Relaxed structures from a DFT study of the reaction SiH2Cl2(g) → SiH2Cl* + Cl* (dissociative adsorption) at the two atoms of one dimer (bare Si and bare Si) on otherwise H-covered Si(001)-2×1, with one Sb atom in the nearest like top site that isn't bonded to the site

They can include metastable forms and reference structures, such as a clean host or a free molecule. Learned potentials proposed many of the starting structures, and made any amorphous part.

A slab (Cl2H47SbSi112), relaxed in r2SCAN+rVV10 with the first 64 atoms held:
162
Lattice="15.3748 0 0 0 15.3748 0 0 0 27.5" pbc="T T F"
H 1.922 0.789 6
H 5.766 0.789 6
H 9.609 0.789 6
H 13.453 0.789 6
H 1.922 3.055 6
H 5.766 3.055 6
H 9.609 3.055 6
H 13.453 3.055 6
H 1.922 4.633 6
H 5.766 4.633 6
H 9.609 4.633 6
H 13.453 4.633 6
H 1.922 6.899 6
H 5.766 6.899 6
H 9.609 6.899 6
H 13.453 6.899 6
H 1.922 8.476 6
H 5.766 8.476 6
H 9.609 8.476 6
H 13.453 8.476 6
H 1.922 10.742 6
H 5.766 10.742 6
H 9.609 10.742 6
H 13.453 10.742 6
H 1.922 12.32 6
H 5.766 12.32 6
H 9.609 12.32 6
H 13.453 12.32 6
H 1.922 14.586 6
H 5.766 14.586 6
H 9.609 14.586 6
H 13.453 14.586 6
Si 1.922 1.922 6.968
Si 5.766 1.922 6.968
Si 9.609 1.922 6.968
Si 13.453 1.922 6.968
Si 1.922 5.766 6.968
Si 5.766 5.766 6.968
Si 9.609 5.766 6.968
Si 13.453 5.766 6.968
Si 1.922 9.609 6.968
Si 5.766 9.609 6.968
Si 9.609 9.609 6.968
Si 13.453 9.609 6.968
Si 1.922 13.453 6.968
Si 5.766 13.453 6.968
Si 9.609 13.453 6.968
Si 13.453 13.453 6.968
Si 0 1.922 8.327
Si 3.844 1.922 8.327
Si 7.687 1.922 8.327
Si 11.531 1.922 8.327
Si 0 5.766 8.327
Si 3.844 5.766 8.327
Si 7.687 5.766 8.327
Si 11.531 5.766 8.327
Si 0 9.609 8.327
Si 3.844 9.609 8.327
Si 7.687 9.609 8.327
Si 11.531 9.609 8.327
Si 0 13.453 8.327
Si 3.844 13.453 8.327
Si 7.687 13.453 8.327
Si 11.531 13.453 8.327
Si 3.874 0 9.683
Si 7.654 0.001 9.684
Si 11.562 0 9.684
Si 15.341 0 9.685
Si 3.88 3.845 9.688
Si 7.648 3.842 9.679
Si 11.569 3.842 9.679
Si 15.344 3.844 9.685
Si 3.877 7.687 9.686
Si 7.651 7.688 9.687
Si 11.556 7.688 9.688
Si 15.343 7.688 9.685
Si 3.881 11.529 9.685
Si 7.656 11.53 9.683
Si 11.573 11.532 9.677
Si 15.346 11.531 9.685
Si 9.609 3.827 10.935
Si 9.621 11.537 10.941
Si 1.92 0.001 10.96
Si 9.608 0.003 10.96
Si 1.923 3.845 10.961
Si 1.922 7.687 10.961
Si 9.602 7.683 10.97
Si 1.925 11.531 10.959
Si 5.762 0.001 11.122
Si 13.45 0.001 11.127
Si 5.769 3.85 11.136
Si 13.453 3.842 11.127
Si 5.763 7.688 11.133
Si 13.448 7.69 11.123
Si 5.77 11.525 11.13
Si 13.456 11.533 11.126
Si 1.919 1.923 12.276
Si 9.606 1.928 12.274
Si 9.571 5.736 12.26
Si 1.919 5.766 12.28
Si 1.925 9.61 12.277
Si 9.581 9.621 12.273
Si 1.92 13.453 12.275
Si 9.603 13.451 12.263
Si 5.761 1.921 12.526
Si 13.448 1.922 12.533
Si 5.776 5.771 12.545
Si 13.456 5.771 12.523
Si 5.779 9.606 12.542
Si 13.461 9.608 12.529
Si 5.76 13.452 12.52
Si 13.452 13.453 12.53
Si 11.41 5.725 13.738
Si 0.106 1.923 13.77
Si 3.732 1.923 13.771
Si 7.795 1.904 13.751
Si 11.41 1.923 13.771
Si 0.107 5.767 13.779
Si 3.737 5.766 13.77
Si 7.808 5.842 13.788
Si 0.115 9.609 13.776
Si 3.74 9.609 13.768
Si 7.806 9.567 13.8
Si 11.429 9.656 13.774
Si 7.789 13.44 13.752
Si 0.108 13.453 13.77
Si 3.733 13.453 13.767
Si 11.412 13.461 13.757
Si 10.446 7.687 14.547
Si 0.717 0.001 14.989
Si 3.125 0 14.988
Si 0.715 3.842 14.994
Si 3.124 3.846 14.991
Si 10.837 3.838 15.014
Si 0.732 7.687 14.992
Si 3.138 7.689 14.99
Si 0.721 11.534 14.992
Si 3.13 11.531 14.989
Si 8.364 11.523 14.982
Si 10.768 11.561 14.989
Si 8.386 15.357 14.968
Si 10.794 15.373 14.985
Si 8.233 7.7 15.209
Sb 8.218 3.85 15.428
H 13.436 9.558 16.222
H 0.18 -0.001 16.383
H 3.66 -0.001 16.382
H 0.177 3.841 16.387
H 3.659 3.844 16.385
H 11.5 3.868 16.352
H 0.217 7.69 16.392
H 3.667 7.689 16.385
H 0.185 11.532 16.387
H 3.663 11.534 16.383
H 7.848 11.549 16.383
H 11.322 11.568 16.376
H 7.844 15.368 16.36
H 11.33 15.367 16.378
Cl 12.565 6.961 17.099
Si 12.917 8.951 17.462
H 11.649 9.546 17.914
Cl 14.315 9.151 18.928

A slab (Cl2H47SbSi112), relaxed in r2SCAN+rVV10 with the first 64 atoms held:
162
Lattice="15.3748 0 0 0 15.3748 0 0 0 27.5" pbc="T T F"
H 1.922 0.789 6
H 5.766 0.789 6
H 9.609 0.789 6
H 13.453 0.789 6
H 1.922 3.055 6
H 5.766 3.055 6
H 9.609 3.055 6
H 13.453 3.055 6
H 1.922 4.633 6
H 5.766 4.633 6
H 9.609 4.633 6
H 13.453 4.633 6
H 1.922 6.899 6
H 5.766 6.899 6
H 9.609 6.899 6
H 13.453 6.899 6
H 1.922 8.476 6
H 5.766 8.476 6
H 9.609 8.476 6
H 13.453 8.476 6
H 1.922 10.742 6
H 5.766 10.742 6
H 9.609 10.742 6
H 13.453 10.742 6
H 1.922 12.32 6
H 5.766 12.32 6
H 9.609 12.32 6
H 13.453 12.32 6
H 1.922 14.586 6
H 5.766 14.586 6
H 9.609 14.586 6
H 13.453 14.586 6
Si 1.922 1.922 6.968
Si 5.766 1.922 6.968
Si 9.609 1.922 6.968
Si 13.453 1.922 6.968
Si 1.922 5.766 6.968
Si 5.766 5.766 6.968
Si 9.609 5.766 6.968
Si 13.453 5.766 6.968
Si 1.922 9.609 6.968
Si 5.766 9.609 6.968
Si 9.609 9.609 6.968
Si 13.453 9.609 6.968
Si 1.922 13.453 6.968
Si 5.766 13.453 6.968
Si 9.609 13.453 6.968
Si 13.453 13.453 6.968
Si 0 1.922 8.327
Si 3.844 1.922 8.327
Si 7.687 1.922 8.327
Si 11.531 1.922 8.327
Si 0 5.766 8.327
Si 3.844 5.766 8.327
Si 7.687 5.766 8.327
Si 11.531 5.766 8.327
Si 0 9.609 8.327
Si 3.844 9.609 8.327
Si 7.687 9.609 8.327
Si 11.531 9.609 8.327
Si 0 13.453 8.327
Si 3.844 13.453 8.327
Si 7.687 13.453 8.327
Si 11.531 13.453 8.327
Si 3.874 0 9.683
Si 7.655 0 9.686
Si 11.562 0 9.685
Si 15.341 0 9.686
Si 3.881 3.845 9.688
Si 7.65 3.844 9.683
Si 11.57 3.841 9.675
Si 15.346 3.843 9.684
Si 3.878 7.687 9.686
Si 7.652 7.687 9.69
Si 11.553 7.687 9.689
Si 15.342 7.687 9.685
Si 3.88 11.53 9.685
Si 7.652 11.531 9.681
Si 11.572 11.534 9.673
Si 15.346 11.532 9.682
Si 9.615 3.83 10.938
Si 9.618 11.544 10.933
Si 1.921 0 10.96
Si 9.609 0.002 10.962
Si 1.925 3.844 10.96
Si 1.922 7.687 10.961
Si 9.602 7.683 10.978
Si 1.924 11.532 10.958
Si 5.762 0 11.124
Si 13.449 -0.001 11.128
Si 13.453 3.835 11.12
Si 5.768 3.85 11.14
Si 5.763 7.687 11.136
Si 13.446 7.688 11.121
Si 5.766 11.524 11.132
Si 13.455 11.539 11.118
Si 1.92 1.922 12.277
Si 9.606 1.929 12.274
Si 9.581 5.735 12.275
Si 1.924 5.765 12.279
Si 1.921 9.611 12.274
Si 9.584 9.632 12.264
Si 9.606 13.45 12.266
Si 1.92 13.453 12.276
Si 5.76 1.92 12.529
Si 13.447 1.92 12.531
Si 13.457 5.761 12.512
Si 5.771 9.605 12.545
Si 13.458 9.617 12.513
Si 5.76 13.451 12.523
Si 13.448 13.452 12.533
Si 5.77 5.771 12.553
Si 0.106 1.921 13.769
Si 3.731 1.923 13.774
Si 7.796 1.902 13.752
Si 11.41 1.914 13.77
Si 11.43 5.707 13.757
Si 0.103 5.758 13.763
Si 3.731 5.766 13.784
Si 7.808 5.819 13.793
Si 0.104 9.617 13.762
Si 3.73 9.608 13.773
Si 7.806 9.586 13.79
Si 11.433 9.672 13.756
Si 7.79 13.439 13.753
Si 0.107 13.453 13.77
Si 3.733 13.452 13.771
Si 11.411 13.452 13.768
Si 10.488 7.692 14.512
Si 0.715 0 14.99
Si 3.124 -0.001 14.991
Si 0.711 3.842 14.991
Si 3.121 3.842 15
Si 10.837 3.82 15.026
Si 0.686 7.688 14.975
Si 3.086 7.69 14.981
Si 0.714 11.532 14.99
Si 3.123 11.53 14.991
Si 8.367 11.528 14.99
Si 10.771 11.553 15.006
Si 8.386 15.355 14.969
Si 10.794 15.368 14.987
Si 8.292 7.703 15.133
Sb 8.218 3.838 15.442
H 0.178 0 16.383
H 3.658 -0.001 16.386
H 0.166 3.845 16.381
H 3.652 3.838 16.395
H 11.5 3.842 16.363
H 0.154 7.69 16.369
H 3.555 7.697 16.396
H 5.808 9.063 16.438
H 0.176 11.526 16.382
H 3.658 11.528 16.386
H 11.327 11.532 16.389
H 7.837 11.556 16.385
H 7.844 15.366 16.36
H 11.328 15.37 16.382
Cl 5.904 6.517 17.825
Si 5.826 8.561 17.826
H 4.628 8.969 18.581
Cl 7.465 9.32 18.777

A slab (Cl2H47SbSi112), relaxed in r2SCAN+rVV10 with the first 64 atoms held:
162
Lattice="15.3748 0 0 0 15.3748 0 0 0 27.5" pbc="T T F"
H 1.922 0.789 6
H 5.766 0.789 6
H 9.609 0.789 6
H 13.453 0.789 6
H 1.922 3.055 6
H 5.766 3.055 6
H 9.609 3.055 6
H 13.453 3.055 6
H 1.922 4.633 6
H 5.766 4.633 6
H 9.609 4.633 6
H 13.453 4.633 6
H 1.922 6.899 6
H 5.766 6.899 6
H 9.609 6.899 6
H 13.453 6.899 6
H 1.922 8.476 6
H 5.766 8.476 6
H 9.609 8.476 6
H 13.453 8.476 6
H 1.922 10.742 6
H 5.766 10.742 6
H 9.609 10.742 6
H 13.453 10.742 6
H 1.922 12.32 6
H 5.766 12.32 6
H 9.609 12.32 6
H 13.453 12.32 6
H 1.922 14.586 6
H 5.766 14.586 6
H 9.609 14.586 6
H 13.453 14.586 6
Si 1.922 1.922 6.968
Si 5.766 1.922 6.968
Si 9.609 1.922 6.968
Si 13.453 1.922 6.968
Si 1.922 5.766 6.968
Si 5.766 5.766 6.968
Si 9.609 5.766 6.968
Si 13.453 5.766 6.968
Si 1.922 9.609 6.968
Si 5.766 9.609 6.968
Si 9.609 9.609 6.968
Si 13.453 9.609 6.968
Si 1.922 13.453 6.968
Si 5.766 13.453 6.968
Si 9.609 13.453 6.968
Si 13.453 13.453 6.968
Si 0 1.922 8.327
Si 3.844 1.922 8.327
Si 7.687 1.922 8.327
Si 11.531 1.922 8.327
Si 0 5.766 8.327
Si 3.844 5.766 8.327
Si 7.687 5.766 8.327
Si 11.531 5.766 8.327
Si 0 9.609 8.327
Si 3.844 9.609 8.327
Si 7.687 9.609 8.327
Si 11.531 9.609 8.327
Si 0 13.453 8.327
Si 3.844 13.453 8.327
Si 7.687 13.453 8.327
Si 11.531 13.453 8.327
Si 3.875 0 9.683
Si 7.655 0.001 9.685
Si 11.562 0 9.685
Si 15.341 0 9.685
Si 3.881 3.845 9.688
Si 7.651 3.843 9.683
Si 11.567 3.842 9.68
Si 15.344 3.843 9.685
Si 3.878 7.687 9.685
Si 7.65 7.687 9.686
Si 11.557 7.687 9.685
Si 15.344 7.688 9.683
Si 3.88 11.529 9.685
Si 7.652 11.532 9.682
Si 11.569 11.532 9.678
Si 15.345 11.531 9.684
Si 9.611 3.835 10.947
Si 9.614 11.539 10.942
Si 1.921 0 10.959
Si 9.61 0.004 10.963
Si 1.924 3.844 10.96
Si 1.923 7.687 10.959
Si 9.604 7.684 10.963
Si 1.924 11.53 10.959
Si 5.764 0 11.124
Si 13.45 -0.001 11.127
Si 13.453 3.84 11.125
Si 5.769 3.851 11.137
Si 5.763 7.688 11.132
Si 13.45 7.689 11.118
Si 5.767 11.523 11.131
Si 13.454 11.534 11.123
Si 1.921 1.922 12.275
Si 9.607 1.93 12.278
Si 9.574 5.749 12.27
Si 1.923 5.766 12.277
Si 1.923 9.609 12.276
Si 9.573 9.621 12.262
Si 1.921 13.453 12.274
Si 9.606 13.451 12.269
Si 5.762 1.921 12.527
Si 13.448 1.921 12.532
Si 5.777 5.773 12.546
Si 13.458 5.769 12.518
Si 5.779 9.604 12.542
Si 13.459 9.608 12.519
Si 5.761 13.45 12.521
Si 13.451 13.452 12.53
Si 11.416 5.73 13.744
Si 11.418 9.647 13.741
Si 0.107 1.921 13.769
Si 3.733 1.922 13.77
Si 7.796 1.903 13.755
Si 11.412 1.919 13.774
Si 0.108 5.765 13.77
Si 3.736 5.769 13.772
Si 7.808 5.856 13.79
Si 0.109 9.61 13.77
Si 3.737 9.606 13.769
Si 7.807 9.551 13.797
Si 7.791 13.436 13.756
Si 0.108 13.453 13.768
Si 3.733 13.452 13.767
Si 11.415 13.451 13.767
Si 10.502 7.691 14.634
Si 0.717 -0.001 14.988
Si 3.125 -0.001 14.988
Si 0.716 3.843 14.989
Si 3.125 3.846 14.989
Si 10.841 3.838 15.014
Si 0.714 7.688 14.99
Si 3.123 7.688 14.993
Si 0.717 11.532 14.988
Si 3.126 11.529 14.987
Si 8.371 11.512 14.974
Si 10.779 11.538 14.989
Si 8.387 15.355 14.972
Si 10.796 15.369 14.989
Si 8.226 7.699 15.23
Sb 8.22 3.857 15.424
H 0.18 -0.001 16.382
H 0.178 3.844 16.382
H 3.657 3.843 16.385
H 11.5 3.868 16.354
H 0.171 7.687 16.382
H 3.652 7.689 16.388
H 0.18 11.53 16.382
H 3.658 11.532 16.382
H 7.853 11.54 16.376
H 11.336 11.514 16.376
H 3.659 15.373 16.382
H 7.847 15.367 16.364
H 11.33 15.368 16.383
Cl 11.71 7.682 17.028
H 9.584 9.613 17.404
Si 10.152 8.499 18.173
H 9.239 7.407 18.525
Cl 11.037 9.222 19.861
